Relaxed structures from a DFT study of these cases:
- WCl5 adsorbed on a full inhibitor layer of (dimethylamino)trimethylsilane (bound by SiMe3(NMe2) + H* → SiC3H9* + C2H7N; 2.8 per nm²) on amorphous SiO2 with 4.1 OH per nm²
- the reaction O-[C3H9Si]* + WCl5 → O-WCl4* + [C3H9Si]Cl at a full inhibitor layer of (dimethylamino)trimethylsilane (bound by SiMe3(NMe2) + H* → SiC3H9* + C2H7N; 2.8 per nm²) on amorphous SiO2 with 4.1 OH per nm²
- the reaction O-H* + WCl5 → O-WCl4* + HCl at a full inhibitor layer of (dimethylamino)trimethylsilane (bound by SiMe3(NMe2) + H* → SiC3H9* + C2H7N; 2.8 per nm²) on amorphous SiO2 with 4.1 OH per nm²
- WCl5 adsorbed on a full inhibitor layer of (dimethylamino)trimethylsilane (bound by SiMe3(NMe2) + H* → SiC3H9* + C2H7N; 2.8 per nm²), less one molecule per cell, on amorphous SiO2 with 4.1 OH per nm²
- the reaction O-H* + WCl5 → O-WCl4* + HCl at a full inhibitor layer of (dimethylamino)trimethylsilane (bound by SiMe3(NMe2) + H* → SiC3H9* + C2H7N; 2.8 per nm²), less one molecule per cell, on amorphous SiO2 with 4.1 OH per nm²
- the reaction O-[C3H9Si]* + WCl5 → O-WCl4* + [C3H9Si]Cl at a full inhibitor layer of (dimethylamino)trimethylsilane (bound by SiMe3(NMe2) + H* → SiC3H9* + C2H7N; 2.8 per nm²), less one molecule per cell, on amorphous SiO2 with 4.1 OH per nm²

They can include metastable forms and reference structures, such as a clean host or a free molecule. Learned potentials proposed many of the starting structures, and made any amorphous part.

A slab (C12Cl5H44O60Si33W, net moment 1 μB), relaxed in r2SCAN+rVV10 with the first 34 atoms held:
155
Lattice="12.0481 0 0 -0.1842 12.0409 0 0 0 30" pbc="T T F"
H 6.495 8.504 6
H 1.397 2.37 6.221
H 5.891 4.253 6.189
H 11.44 11.547 6.235
O 0.269 11.591 6.618
O 0.771 2.226 6.933
O 8.161 3.645 7.092
H 10.633 4.226 7.212
Si 6.606 3.958 7.436
Si 6.571 8.685 7.449
Si 0.771 0.764 7.654
O 7.192 10.182 7.744
H 2.94 4.14 7.884
Si 9.444 3.98 8.027
O 5.941 2.668 8.148
O 7.549 7.546 8.092
O 5.076 8.57 8.086
O 2.237 0.405 8.21
O 6.488 5.182 8.481
O 9.145 0.083 8.704
O 11.695 0.874 8.784
O 9.067 5.368 8.81
O 3.884 10.753 8.875
O 9.703 2.679 8.951
Si 7.654 6.183 8.968
Si 7.948 10.878 9.001
Si 3.326 0.06 9.346
Si 10.2 1.178 9.301
Si 4.285 9.267 9.312
O 8.806 9.659 9.647
O 2.968 8.441 9.835
O 6.863 11.426 10.101
O 5.329 9.28 10.562
O 2.308 11.819 10.685
Si 3.007 4.298 9.328
O 3.022 5.894 9.453
O 4.471 1.162 9.662
Si 5.357 2.518 9.657
O 4.372 3.742 9.99
O 1.794 3.602 10.149
O 7.3 6.456 10.515
Si 2.855 7.017 10.57
O 6.546 2.645 10.757
O 10.335 1.1 10.91
Si 9.211 9.492 11.214
O 1.412 6.768 11.273
O 10.681 10.05 11.51
O 11.748 3.255 11.581
O 4.144 7.028 11.574
Si 1.316 3.312 11.674
O 9.023 7.972 11.703
Si 7.108 11.482 11.719
O 9.046 3.181 11.767
Si 10.452 2.361 11.938
Si 7.691 7.08 11.941
Si 4.983 8.392 11.91
Si 7.597 2.469 11.972
Si 2.003 0.293 12.13
O 7.893 0.884 12.073
O 8.194 10.372 12.096
O 1.996 1.926 12.212
O 0.311 11.855 12.385
O 6.424 7.961 12.521
O 1.74 4.568 12.642
Si 1.19 6.105 12.747
Si 11.382 10.66 12.835
O 5.904 11.226 12.776
O 4.009 9.239 12.874
O 8.014 5.96 13.042
O 2.754 11.6 13.235
O 10.686 1.859 13.446
O 7.042 2.882 13.439
O 11.743 6.075 13.371
O 0.205 9.408 13.384
O 1.946 7.207 13.689
Si 3.367 10.271 13.94
O 10.325 11.321 13.896
Si 1.137 8.483 14.337
Si 5.916 11.336 14.42
Si 10.179 0.77 14.53
Si 8.346 6.168 14.628
H 6.696 7.654 14.734
O 6.055 0.859 14.804
O 8.626 1.16 14.822
Si 7.224 1.968 14.783
H 4.106 3.128 14.775
H 4.851 4.732 14.759
O 9.739 6.995 14.757
Si 11.269 6.513 14.887
O 2.291 9.481 14.86
H 1.882 0.914 14.992
O 4.517 10.733 14.954
O 7.115 10.548 15.134
O 7.125 7.006 15.304
C 4.386 3.979 15.402
O 8.63 4.806 15.407
O 0.122 7.796 15.391
H 1.343 2.469 15.62
H 7.941 4.196 15.728
H 3.463 4.408 15.803
O 10.915 0.902 15.944
C 1.628 1.453 15.907
O 11.509 5.32 15.924
H -0.023 10.309 15.968
O 6.963 2.914 16.072
H 9.845 9.928 16.155
H 2.539 1.507 16.506
H 9.048 8.411 16.534
Si 0.25 0.591 16.809
Si 5.531 3.481 16.78
C 9.127 9.455 16.825
Si 7.494 10.31 16.756
C 0.328 10.795 16.877
H 1.387 10.565 16.998
H 6.037 8.323 17.067
H 6.43 5.75 17.247
H 4.643 1.215 17.288
H 8.652 0.491 17.355
H 10.18 3.019 17.396
H 5.181 9.832 17.442
H 6.895 0.502 17.54
H 1.479 3.693 17.502
C 6.133 9.306 17.53
Si 11.49 5.13 17.577
H 11.829 10.35 17.71
C 7.607 11.935 17.661
C 4.814 2.138 17.846
C 6.012 4.931 17.835
H 1.873 5.382 17.83
Cl 2.81 8.099 17.795
H 9.531 9.501 17.84
H 9.187 4.389 17.879
C 10.157 3.912 18.022
H 11.75 7.566 18.039
C 1.161 4.581 18.051
H 10.073 7.053 18.23
H 3.855 2.467 18.257
H 5.125 5.311 18.352
C 11.111 6.758 18.403
C 0.038 1.163 18.564
H 6.738 4.641 18.598
H 6.337 9.161 18.595
H 5.468 1.908 18.69
H 0.064 2.24 18.7
H 7.708 11.722 18.73
H 11.14 0.791 18.969
H 10.233 3.603 19.067
H 1.234 4.364 19.119
H 0.845 0.725 19.16
Cl 3.222 11.036 19.185
H 11.256 6.671 19.483
W 2.739 8.875 19.864
Cl 0.766 9.614 20.631
Cl 2.244 6.789 20.722
Cl 4.505 8.969 21.24

A slab (C12Cl5H44O60Si33W, net moment 1 μB), relaxed in r2SCAN+rVV10 with the first 34 atoms held:
155
Lattice="12.0481 0 0 -0.1842 12.0409 0 0 0 30" pbc="T T F"
H 6.495 8.504 6
H 1.397 2.37 6.221
H 5.891 4.253 6.189
H 11.44 11.547 6.235
O 0.269 11.591 6.618
O 0.771 2.226 6.933
O 8.161 3.645 7.092
H 10.633 4.226 7.212
Si 6.606 3.958 7.436
Si 6.571 8.685 7.449
Si 0.771 0.764 7.654
O 7.192 10.182 7.744
H 2.94 4.14 7.884
Si 9.444 3.98 8.027
O 5.941 2.668 8.148
O 7.549 7.546 8.092
O 5.076 8.57 8.086
O 2.237 0.405 8.21
O 6.488 5.182 8.481
O 9.145 0.083 8.704
O 11.695 0.874 8.784
O 9.067 5.368 8.81
O 3.884 10.753 8.875
O 9.703 2.679 8.951
Si 7.654 6.183 8.968
Si 7.948 10.878 9.001
Si 3.326 0.06 9.346
Si 10.2 1.178 9.301
Si 4.285 9.267 9.312
O 8.806 9.659 9.647
O 2.968 8.441 9.835
O 6.863 11.426 10.101
O 5.329 9.28 10.562
O 2.308 11.819 10.685
Si 3.009 4.294 9.329
O 3.029 5.891 9.454
O 4.47 1.16 9.659
Si 5.357 2.513 9.656
O 4.372 3.737 9.992
O 1.792 3.601 10.15
O 7.31 6.467 10.514
Si 2.865 7.018 10.566
O 6.544 2.624 10.756
O 10.349 1.101 10.908
Si 9.187 9.489 11.223
O 1.42 6.769 11.269
O 10.657 10.051 11.521
O 11.747 3.264 11.6
O 4.142 7.031 11.579
O 9.044 3.173 11.737
Si 1.316 3.309 11.675
O 9.024 7.971 11.73
Si 7.096 11.496 11.715
Si 10.449 2.361 11.938
Si 4.998 8.388 11.918
Si 7.6 2.463 11.97
Si 7.692 7.071 11.955
Si 1.992 0.287 12.127
O 7.918 0.882 12.083
O 8.153 10.359 12.097
O 1.986 1.92 12.214
O 0.302 11.845 12.384
O 6.427 7.938 12.522
O 1.757 4.565 12.64
Si 1.214 6.103 12.736
O 5.85 11.308 12.735
Si 11.364 10.66 12.839
O 4.03 9.243 12.886
O 8.033 5.903 12.995
O 2.738 11.594 13.234
O 10.691 1.832 13.439
O 7.036 2.897 13.427
O 11.762 6.066 13.358
O 0.187 9.406 13.398
O 1.947 7.209 13.693
Si 3.376 10.278 13.94
O 10.304 11.313 13.899
Si 1.138 8.488 14.333
Si 5.902 11.397 14.38
Si 10.163 0.763 14.531
O 9.348 4.153 14.46
Si 8.634 5.618 14.464
O 6.077 0.905 14.819
Si 7.241 2.031 14.803
H 4.056 3.082 14.782
O 9.742 6.76 14.842
O 8.632 1.195 14.868
H 4.702 4.722 14.929
Si 11.328 6.467 14.888
O 2.297 9.48 14.858
O 4.513 10.788 14.948
H 1.907 0.862 15.044
H 10.129 4.045 15.014
O 7.128 10.574 14.989
O 0.116 7.783 15.387
C 4.275 3.885 15.49
H 1.332 2.426 15.609
O 7.471 5.67 15.582
H 9.53 8.863 15.8
O 10.924 0.886 15.938
C 1.626 1.425 15.937
H 3.324 4.217 15.915
H 7.269 4.767 15.88
O 11.644 5.244 15.896
H -0.02 10.263 15.999
O 6.928 2.986 16.08
H 6.467 7.768 16.165
H 9.835 10.478 16.444
H 2.524 1.513 16.548
Si 7.457 10.015 16.527
C 9.245 9.572 16.576
Si 0.24 0.554 16.82
Si 5.446 3.336 16.828
H 5.284 8.936 16.782
C 6.316 8.59 16.866
C 0.349 10.761 16.893
H 1.414 10.55 16.99
H 4.642 1.005 17.14
H 10.113 2.996 17.294
H 7.928 0.235 17.513
H 9.145 4.456 17.528
Cl 2.857 7.638 17.516
H 9.512 9.148 17.547
H 1.385 3.471 17.607
Si 11.519 5.057 17.558
H 5.998 5.663 17.57
H 11.878 10.313 17.743
C 4.829 1.868 17.78
C 10.057 3.939 17.843
C 7.16 11.383 17.755
H 6.108 11.66 17.799
H 6.464 8.2 17.878
C 5.765 4.71 18.045
H 1.886 5.12 17.982
H 11.884 7.474 18.039
C 1.1 4.377 18.14
H 10.172 7.053 18.089
H 3.894 2.133 18.283
C 11.174 6.705 18.351
C 12.01 1.097 18.577
H 5.543 1.577 18.552
H 11.842 2.16 18.717
H 6.586 4.455 18.722
H 4.869 4.846 18.659
Cl 3.598 10.597 18.718
H 7.45 11.052 18.757
H 9.943 3.698 18.903
H 11.145 0.561 18.98
H 0.831 0.807 19.176
H 1.077 4.149 19.208
H 11.226 6.618 19.439
W 3.067 8.506 19.537
Cl 1.279 9.426 20.537
Cl 2.534 6.507 20.569
Cl 5.025 8.489 20.627

A slab (C12Cl5H44O60Si33W, net moment 1 μB), relaxed in r2SCAN+rVV10 with the first 34 atoms held:
155
Lattice="12.0481 0 0 -0.1842 12.0409 0 0 0 30" pbc="T T F"
H 6.495 8.504 6
H 1.397 2.37 6.221
H 5.891 4.253 6.189
H 11.44 11.547 6.235
O 0.269 11.591 6.618
O 0.771 2.226 6.933
O 8.161 3.645 7.092
H 10.633 4.226 7.212
Si 6.606 3.958 7.436
Si 6.571 8.685 7.449
Si 0.771 0.764 7.654
O 7.192 10.182 7.744
H 2.94 4.14 7.884
Si 9.444 3.98 8.027
O 5.941 2.668 8.148
O 7.549 7.546 8.092
O 5.076 8.57 8.086
O 2.237 0.405 8.21
O 6.488 5.182 8.481
O 9.145 0.083 8.704
O 11.695 0.874 8.784
O 9.067 5.368 8.81
O 3.884 10.753 8.875
O 9.703 2.679 8.951
Si 7.654 6.183 8.968
Si 7.948 10.878 9.001
Si 3.326 0.06 9.346
Si 10.2 1.178 9.301
Si 4.285 9.267 9.312
O 8.806 9.659 9.647
O 2.968 8.441 9.835
O 6.863 11.426 10.101
O 5.329 9.28 10.562
O 2.308 11.819 10.685
Si 3.009 4.294 9.329
O 3.025 5.891 9.454
O 4.47 1.161 9.66
Si 5.357 2.513 9.657
O 4.372 3.738 9.993
O 1.792 3.598 10.148
O 7.308 6.469 10.513
Si 2.864 7.018 10.567
O 6.544 2.624 10.758
O 10.35 1.101 10.908
Si 9.186 9.489 11.224
O 1.418 6.771 11.269
O 10.656 10.052 11.523
O 11.746 3.266 11.599
O 4.142 7.031 11.578
O 9.043 3.173 11.737
Si 1.315 3.309 11.673
O 9.025 7.969 11.73
Si 7.094 11.495 11.715
Si 10.449 2.362 11.938
Si 4.997 8.387 11.918
Si 7.601 2.462 11.971
Si 7.692 7.07 11.954
Si 1.992 0.287 12.128
O 7.92 0.881 12.082
O 8.15 10.357 12.098
O 1.985 1.919 12.214
O 0.303 11.843 12.384
O 6.426 7.936 12.523
O 1.759 4.565 12.637
Si 1.214 6.102 12.736
O 5.85 11.31 12.737
Si 11.365 10.66 12.841
O 4.03 9.244 12.885
O 8.034 5.899 12.99
O 2.737 11.594 13.236
O 10.692 1.833 13.438
O 7.035 2.894 13.428
O 11.764 6.061 13.361
O 0.187 9.404 13.399
O 1.949 7.208 13.691
Si 3.376 10.277 13.941
O 10.305 11.314 13.902
Si 1.138 8.486 14.334
Si 5.902 11.398 14.383
Si 10.167 0.765 14.533
O 9.342 4.151 14.465
Si 8.631 5.618 14.462
O 6.077 0.905 14.824
Si 7.243 2.031 14.806
H 4.05 3.139 14.828
O 9.742 6.759 14.838
O 8.635 1.196 14.871
Si 11.327 6.465 14.889
O 2.298 9.476 14.857
O 4.513 10.787 14.949
H 10.12 4.044 15.025
H 4.71 4.772 15.002
O 7.128 10.576 14.994
H 1.942 0.896 15.074
O 0.116 7.781 15.387
H 1.338 2.449 15.641
C 4.284 3.926 15.55
O 7.463 5.678 15.575
H 9.517 8.848 15.79
O 10.934 0.893 15.935
H 7.258 4.776 15.875
O 11.638 5.244 15.901
C 1.637 1.449 15.966
H 3.341 4.254 15.996
H 0.014 10.281 15.986
O 6.935 2.986 16.085
H 6.462 7.771 16.184
H 9.847 10.463 16.418
Si 7.463 10.018 16.532
H 2.522 1.543 16.596
C 9.25 9.564 16.565
Si 0.246 0.565 16.827
H 5.286 8.951 16.793
Si 5.468 3.34 16.861
C 6.316 8.599 16.88
C 0.358 10.771 16.895
H 1.422 10.566 17.016
H 4.643 1.011 17.152
H 10.137 2.973 17.288
H 7.936 0.242 17.511
H 9.137 4.41 17.524
H 9.526 9.143 17.534
H 1.398 3.512 17.635
Si 11.5 5.06 17.564
H 6.084 5.642 17.632
Cl 2.848 7.69 17.558
H 11.867 10.316 17.728
C 4.844 1.865 17.8
C 10.059 3.913 17.84
C 7.178 11.386 17.763
H 6.124 11.654 17.826
H 6.462 8.216 17.894
H 1.86 5.172 18.015
H 11.801 7.492 18.015
C 5.827 4.689 18.095
H 10.102 7.02 18.097
C 1.089 4.413 18.165
H 3.916 2.134 18.314
C 11.119 6.706 18.347
C 12.001 1.098 18.586
H 5.561 1.558 18.563
H 11.908 2.169 18.742
H 4.937 4.843 18.714
H 6.641 4.402 18.766
Cl 3.591 10.653 18.813
H 7.488 11.058 18.76
H 9.948 3.665 18.899
H 11.089 0.62 18.956
H 0.784 0.736 19.201
H 1.057 4.187 19.233
H 11.191 6.632 19.435
W 2.996 8.559 19.58
Cl 1.179 9.498 20.509
Cl 2.424 6.585 20.633
Cl 4.949 8.494 20.688

A slab (C12H44O60Si33), relaxed in r2SCAN+rVV10 with the first 34 atoms held:
149
Lattice="12.0481 0 0 -0.1842 12.0409 0 0 0 27.5" pbc="T T F"
H 6.495 8.504 6
H 1.397 2.37 6.221
H 5.891 4.253 6.189
H 11.44 11.547 6.235
O 0.269 11.591 6.618
O 0.771 2.226 6.933
O 8.161 3.645 7.092
H 10.633 4.226 7.212
Si 6.606 3.958 7.436
Si 6.571 8.685 7.449
Si 0.771 0.764 7.654
O 7.192 10.182 7.743
H 2.94 4.14 7.884
Si 9.444 3.98 8.027
O 5.941 2.668 8.148
O 7.549 7.546 8.092
O 5.076 8.57 8.086
O 2.237 0.405 8.21
O 6.488 5.182 8.481
O 9.145 0.083 8.704
O 11.695 0.874 8.784
O 9.067 5.368 8.81
O 3.884 10.753 8.875
O 9.703 2.679 8.951
Si 7.654 6.183 8.968
Si 7.948 10.878 9
Si 3.326 0.06 9.347
Si 10.2 1.178 9.301
Si 4.285 9.267 9.312
O 8.806 9.659 9.647
O 2.968 8.441 9.835
O 6.863 11.426 10.101
O 5.329 9.28 10.562
O 2.308 11.819 10.685
Si 3.009 4.295 9.329
O 3.028 5.892 9.456
O 4.47 1.161 9.66
Si 5.356 2.514 9.657
O 4.371 3.737 9.992
O 1.791 3.604 10.15
O 7.303 6.47 10.511
Si 2.864 7.019 10.568
O 6.539 2.624 10.764
O 10.346 1.098 10.907
Si 9.186 9.486 11.223
O 1.419 6.773 11.27
O 10.657 10.044 11.524
O 11.742 3.264 11.594
O 4.139 7.034 11.582
O 9.041 3.17 11.733
Si 1.311 3.311 11.673
O 9.017 7.969 11.731
Si 7.095 11.493 11.714
Si 10.447 2.36 11.935
Si 4.992 8.392 11.919
Si 7.599 2.46 11.973
Si 7.682 7.073 11.954
Si 1.989 0.289 12.125
O 7.915 0.879 12.085
O 8.156 10.36 12.098
O 1.983 1.922 12.213
O 0.297 11.85 12.372
O 6.422 7.943 12.524
O 1.744 4.567 12.643
Si 1.207 6.107 12.737
O 5.85 11.299 12.733
Si 11.374 10.656 12.835
O 4.02 9.25 12.883
O 8.011 5.899 12.991
O 2.725 11.596 13.242
O 10.694 1.828 13.434
O 7.052 2.887 13.439
O 11.751 6.083 13.35
O 0.213 9.41 13.382
O 1.943 7.203 13.701
Si 3.367 10.279 13.944
O 10.325 11.305 13.912
Si 1.143 8.489 14.337
O 9.385 4.169 14.423
Si 8.64 5.617 14.449
Si 5.9 11.382 14.378
Si 10.183 0.758 14.532
O 6.089 0.889 14.82
Si 7.259 2.007 14.805
H 4.111 3.163 14.799
O 9.72 6.792 14.818
O 8.647 1.169 14.872
Si 11.306 6.497 14.873
O 2.299 9.477 14.87
O 4.507 10.79 14.948
H 1.898 1.067 14.977
H 10.16 4.066 14.987
H 4.796 4.781 15
O 7.115 10.544 14.992
O 0.097 7.806 15.38
C 4.344 3.939 15.532
H 1.281 2.586 15.618
O 7.499 5.627 15.59
O 10.952 0.908 15.933
C 1.623 1.585 15.898
H 7.311 4.715 15.87
O 11.604 5.275 15.89
H 9.588 8.958 15.889
H 3.398 4.283 15.959
H 0.116 10.346 16.047
O 6.965 2.949 16.096
H 6.533 7.689 16.114
H 2.535 1.691 16.486
Si 7.416 9.978 16.532
H 9.773 10.595 16.522
C 9.232 9.656 16.645
Si 0.291 0.66 16.804
C 6.353 8.487 16.835
H 5.297 8.765 16.785
Si 5.494 3.318 16.855
C 0.44 10.877 16.94
H 4.605 1.002 17.113
H 1.501 10.673 17.091
H 10.194 2.986 17.274
H 7.642 0.211 17.547
H 9.139 4.376 17.532
Si 11.452 5.141 17.553
H 9.49 9.259 17.629
H 1.49 3.786 17.699
H 6.175 5.58 17.669
C 4.822 1.846 17.769
C 10.082 3.913 17.838
H 6.544 8.079 17.832
H -0.114 10.452 17.779
C 6.974 11.297 17.772
H 5.897 11.459 17.815
H 9.946 7.059 17.885
H 1.778 5.503 17.99
C 5.877 4.631 18.116
H 11.627 7.578 18.053
C 1.091 4.676 18.188
H 3.897 2.139 18.274
C 10.925 6.772 18.275
H 5.524 1.516 18.537
C 0.039 1.255 18.552
H -0.033 2.332 18.67
H 4.986 4.811 18.724
H 6.672 4.302 18.791
H 7.298 10.987 18.77
H 9.985 3.649 18.894
H 11.18 0.806 18.965
H 0.881 0.906 19.158
H 1.087 4.498 19.266
H 10.836 6.686 19.362

A slab (C12Cl5H44O60Si33W, net moment 1 μB), relaxed in r2SCAN+rVV10 with the first 34 atoms held:
155
Lattice="12.0481 0 0 -0.1842 12.0409 0 0 0 30" pbc="T T F"
H 6.495 8.504 6
H 1.397 2.37 6.221
H 5.891 4.253 6.189
H 11.44 11.547 6.235
O 0.269 11.591 6.618
O 0.771 2.226 6.933
O 8.161 3.645 7.092
H 10.633 4.226 7.212
Si 6.606 3.958 7.436
Si 6.571 8.685 7.449
Si 0.771 0.764 7.654
O 7.192 10.182 7.744
H 2.94 4.14 7.884
Si 9.444 3.98 8.027
O 5.941 2.668 8.148
O 7.549 7.546 8.092
O 5.076 8.57 8.086
O 2.237 0.405 8.21
O 6.488 5.182 8.481
O 9.145 0.083 8.704
O 11.695 0.874 8.784
O 9.067 5.368 8.81
O 3.884 10.753 8.875
O 9.703 2.679 8.951
Si 7.654 6.183 8.968
Si 7.948 10.878 9.001
Si 3.326 0.06 9.346
Si 10.2 1.178 9.301
Si 4.285 9.267 9.312
O 8.806 9.659 9.647
O 2.968 8.441 9.835
O 6.863 11.426 10.101
O 5.329 9.28 10.562
O 2.308 11.819 10.685
Si 3.011 4.317 9.325
O 3.043 5.91 9.47
Si 5.34 2.513 9.635
O 4.466 1.159 9.656
O 4.361 3.733 9.996
O 1.772 3.658 10.129
O 6.585 2.623 10.647
O 7.4 6.412 10.578
Si 2.849 7.032 10.584
O 10.352 1.105 10.906
Si 9.211 9.494 11.22
O 1.387 6.806 11.267
O 10.671 10.089 11.496
O 9.073 3.207 11.632
O 11.743 3.306 11.566
O 4.116 7.053 11.61
Si 1.307 3.367 11.654
Si 7.123 11.494 11.706
Si 7.636 2.49 11.848
O 9.038 7.985 11.77
Si 10.461 2.392 11.905
Si 4.977 8.414 11.929
Si 7.708 7.084 12.031
Si 1.972 0.344 12.102
O 7.899 0.905 12.06
O 8.203 10.385 12.095
O 1.985 1.975 12.156
O 0.262 11.959 12.345
O 6.413 7.951 12.515
O 1.724 4.63 12.626
Si 1.178 6.167 12.75
O 5.908 11.184 12.721
Si 11.334 10.769 12.809
O 3.993 9.284 12.872
O 7.055 3.036 13.234
O 2.706 11.658 13.217
H 4.367 2.973 13.319
O 8.021 6.1 13.303
O 10.654 1.905 13.419
O 0.213 9.552 13.354
O 11.754 6.096 13.453
O 1.892 7.31 13.682
Si 3.36 10.349 13.917
O 10.247 11.405 13.86
H 5.76 5.547 14.035
C 3.962 2.919 14.331
H 3.001 3.439 14.324
Si 1.123 8.627 14.31
Si 5.899 11.458 14.34
Si 10.091 0.857 14.515
O 6.041 1.001 14.493
O 9.367 4.197 14.483
H 4.114 5.843 14.53
H 3.777 1.877 14.576
Si 7.15 2.16 14.611
Si 8.693 5.641 14.696
O 8.567 1.379 14.835
C 5.1 5.554 14.905
O 2.287 9.584 14.867
O 4.504 10.867 14.9
Si 11.514 6.527 15.019
O 9.88 6.72 15.122
O 7.066 10.822 15.238
H 1.808 0.724 15.296
H 9.746 3.82 15.295
O 0.065 8.002 15.361
Si 5.011 3.814 15.577
H 5.438 6.323 15.599
O 6.574 3.176 15.715
O 10.849 0.968 15.912
H 1.443 2.308 15.967
O 0.126 5.537 16.084
O 7.804 5.627 16.1
H 11.604 10.246 16.142
C 1.564 1.253 16.222
H 3.105 6.117 16.308
H 9.466 7.452 16.357
H 2.464 7.688 16.786
H 6.294 8.452 16.781
H 2.427 1.16 16.885
Si 6.886 10.849 16.918
Si 0.017 0.532 16.953
C -0.021 10.716 17.03
H 5.008 0.2 17.107
H 3.108 3.741 17.066
C 2.577 6.647 17.096
H 1.022 10.402 17.108
H 9.336 10.525 17.057
C 4.176 3.598 17.217
H 4.901 9.459 17.165
H 6.447 1.215 17.282
C 5.965 9.311 17.365
C 6.024 0.237 17.504
Cl 9.969 4.184 17.522
Si 0.937 5.894 17.536
H 9.024 0.091 17.589
H 4.324 2.573 17.566
Cl 8.976 7.797 17.587
C 8.584 11.071 17.624
H 1.159 3.427 17.938
H 11.49 10.317 17.892
H 4.505 4.275 18
W 7.967 5.354 17.96
H 3.223 6.643 17.977
H 11.914 8.08 18.073
H 6.077 9.058 18.42
C 1.103 4.335 18.536
Cl 5.962 6.339 18.498
H 5.955 0.156 18.595
C 0.058 7.141 18.592
C 11.658 1.152 18.655
H 11.312 2.183 18.669
Cl 7.155 3.375 18.67
H 8.637 10.742 18.665
H 11.178 6.771 19.022
H 10.877 0.531 19.099
H 2.008 4.385 19.146
H 0.25 4.237 19.208
H 0.492 1.083 19.298
H 0.738 7.363 19.423
Cl 8.809 5.877 20.033

A slab (C12Cl4H43O60Si33W, net moment 1 μB), relaxed in r2SCAN+rVV10 with the first 34 atoms held:
153
Lattice="12.0481 0 0 -0.1842 12.0409 0 0 0 30" pbc="T T F"
H 6.495 8.504 6
H 1.397 2.37 6.221
H 5.891 4.253 6.189
H 11.44 11.547 6.235
O 0.269 11.591 6.618
O 0.771 2.226 6.933
O 8.161 3.645 7.092
H 10.633 4.226 7.212
Si 6.606 3.958 7.436
Si 6.571 8.685 7.449
Si 0.771 0.764 7.654
O 7.192 10.182 7.744
H 2.94 4.14 7.884
Si 9.444 3.98 8.027
O 5.941 2.668 8.148
O 7.549 7.546 8.092
O 5.076 8.57 8.086
O 2.237 0.405 8.21
O 6.488 5.182 8.481
O 9.145 0.083 8.704
O 11.695 0.874 8.784
O 9.067 5.368 8.81
O 3.884 10.753 8.875
O 9.703 2.679 8.951
Si 7.654 6.183 8.968
Si 7.948 10.878 9.001
Si 3.326 0.06 9.346
Si 10.2 1.178 9.301
Si 4.285 9.267 9.312
O 8.806 9.659 9.647
O 2.968 8.441 9.835
O 6.863 11.426 10.101
O 5.329 9.28 10.562
O 2.308 11.819 10.685
Si 3.019 4.311 9.325
O 3.061 5.906 9.46
Si 5.352 2.508 9.65
O 4.47 1.157 9.657
O 4.369 3.731 9.998
O 1.78 3.649 10.131
O 7.335 6.433 10.541
Si 2.86 7.025 10.575
O 6.546 2.603 10.74
O 10.364 1.118 10.903
Si 9.19 9.47 11.219
O 1.411 6.775 11.266
O 10.655 10.047 11.496
O 11.736 3.331 11.568
O 4.122 7.053 11.607
O 9.048 3.182 11.687
Si 1.304 3.358 11.653
O 9.019 7.953 11.744
Si 7.115 11.481 11.715
Si 7.628 2.44 11.923
Si 10.466 2.395 11.914
Si 4.976 8.414 11.929
Si 7.674 7.075 11.986
Si 1.964 0.324 12.104
O 7.953 0.866 12.061
O 8.16 10.336 12.098
O 1.953 1.954 12.162
O 0.266 11.9 12.326
O 6.409 7.955 12.521
O 1.771 4.596 12.635
Si 1.228 6.139 12.754
Si 11.363 10.696 12.795
O 5.902 11.287 12.768
O 4.016 9.297 12.881
O 7.953 5.971 13.138
O 2.697 11.645 13.226
O 0.25 9.476 13.313
O 10.729 1.856 13.402
H 4.513 2.542 13.354
O 7.07 2.875 13.378
O 11.812 6.076 13.436
O 1.964 7.277 13.676
H 5.656 5.25 13.896
Si 3.36 10.344 13.93
O 10.292 11.333 13.861
H 3.1 3.084 14.244
O 9.582 4.232 14.224
C 4.066 2.579 14.347
Si 1.159 8.572 14.297
H 4.022 5.56 14.44
Si 5.942 11.344 14.415
Si 10.225 0.795 14.508
Si 8.791 5.616 14.463
H 3.875 1.567 14.695
Si 7.271 2.044 14.772
C 5.029 5.316 14.788
O 9.809 6.812 14.846
O 6.224 0.837 14.873
O 8.708 1.303 14.872
O 2.29 9.562 14.87
O 4.49 10.868 14.926
H 9.981 3.835 15.015
Si 11.399 6.551 14.957
O 7.065 10.445 15.114
O 0.106 7.943 15.344
H 5.381 6.135 15.411
Si 4.974 3.631 15.575
H 2.006 0.188 15.651
O 7.903 5.43 15.841
O 11.069 0.901 15.853
O 6.644 3.127 15.879
O 11.811 5.518 16.116
H 11.353 10.074 16.083
H 2.772 5.877 16.188
H 9.336 8.91 16.312
H 1.831 1.772 16.395
H 7.992 7.795 16.547
C 1.725 0.701 16.573
H 2.38 7.486 16.791
Si 7.223 10.107 16.756
C 8.437 8.726 16.897
H 5.114 8.799 16.893
Si 12.033 0.257 17.042
H 3.004 3.601 16.96
C 2.36 6.422 17.036
Cl 9.559 3.211 17.13
C 11.615 10.462 17.066
C 4.054 3.382 17.165
H 8.766 12.01 17.229
H 2.442 0.411 17.345
H 4.118 2.327 17.442
H 0.474 9.949 17.39
W 7.685 4.566 17.458
Si 0.648 5.862 17.515
C 5.578 9.602 17.469
H 4.874 10.434 17.51
H 7.28 0.411 17.562
C 7.821 11.638 17.628
H 10.813 10.176 17.75
H 0.974 3.429 17.895
H 3.044 6.274 17.876
H 8.722 8.575 17.941
H 4.363 3.989 18.009
Cl 5.934 6.006 18.018
H 11.095 7.721 17.986
C 0.69 4.293 18.496
C 11.897 7.215 18.526
H 5.73 9.23 18.486
C 11.543 0.901 18.713
H 7.967 11.425 18.691
H 11.629 1.977 18.826
H 0.592 7.973 18.786
H 10.514 0.618 18.945
Cl 6.876 2.986 18.899
H 11.751 4.101 18.918
Cl 8.931 5.771 18.903
H 1.403 4.377 19.321
H 0.142 0.431 19.461
H 11.48 6.823 19.453
